Relaxed crystal structures

CeTiGe2 (P4/mmm), relaxed in r2SCAN:
{"group": "P4/mmm", "cell": {"a": 6.32, "c": 4.285}, "sites": [["Ce", "2e", 0, 0.5, 0.5], ["Ti", "1a", 0, 0, 0], ["Ti", "1d", 0.5, 0.5, 0.5], ["Ge", "4j", 0.2933, 0.2933, 0]]}

CeTiGe2 (Pbcm), relaxed in r2SCAN:
{"group": "Pbcm", "cell": {"a": 10.371, "b": 5.486, "c": 5.914}, "sites": [["Ce", "4d", 0.3894, -0.0033, 0.25], ["Ti", "4c", 0.89, 0.25, 0], ["Ge", "4d", 0.1008, 0.1964, 0.25], ["Ge", "4d", 0.2864, 0.505, 0.25]]}

CeTiGe2 (Cmcm), relaxed in r2SCAN:
{"group": "Cmcm", "cell": {"a": 4.959, "b": 17.681, "c": 3.998}, "sites": [["Ce", "4c", 0, 0.0838, 0.25], ["Ge", "4c", 0, 0.7923, 0.25], ["Ge", "4c", 0, 0.452, 0.25], ["Ti", "4c", 0, 0.2969, 0.25]]}

CeTiGe2 (I41/amd), relaxed in r2SCAN:
{"group": "I4_1/amd", "origin": 1, "cell": {"a": 4.185, "c": 38.371}, "sites": [["Ti", "4a", 0, 0, 0], ["Ti", "4b", 0, 0, 0.5], ["Ge", "8e", 0, 0, 0.2083], ["Ge", "8e", 0, 0, 0.142], ["Ce", "8e", 0, 0, 0.3274]]}

CeTiGe2 (P21/m), relaxed in r2SCAN:
{"group": "P2_1/m", "cell": {"a": 4.182, "b": 4.165, "c": 9.892, "beta": 77.86}, "sites": [["Ti", "2e", 0.7518, 0.25, 0.4994], ["Ge", "2e", 0.169, 0.25, 0.6678], ["Ce", "2e", 0.4107, 0.25, 0.1921], ["Ge", "2e", 0.9986, 0.25, -0.0676]]}

CeTiGe2 (P21/c), relaxed in r2SCAN:
{"group": "P2_1/c", "cell": {"a": 7.262, "b": 7.687, "c": 17.813, "beta": 98.42}, "sites": [["Ce", "4e", 0.0059, 0.2491, 0.0242], ["Ce", "4e", 0.2282, 0.5896, 0.6795], ["Ce", "4e", 0.4559, 0.7444, 0.8763], ["Ti", "4e", 0.1219, 0.08, 0.3441], ["Ti", "4e", 0.2411, 0.0969, 0.7482], ["Ti", "4e", 0.4737, 0.2487, 0.4237], ["Ge", "4e", 0.0552, 0.7087, 0.2945], ["Ge", "4e", 0.1644, 0.0749, 0.8876], ["Ge", "4e", 0.2215, 0.5519, 0.1133], ["Ge", "4e", 0.3153, 0.0018, 0.4844], ["Ge", "4e", 0.3292, 0.0005, 0.0166], ["Ge", "4e", 0.465, 0.1254, 0.286]]}
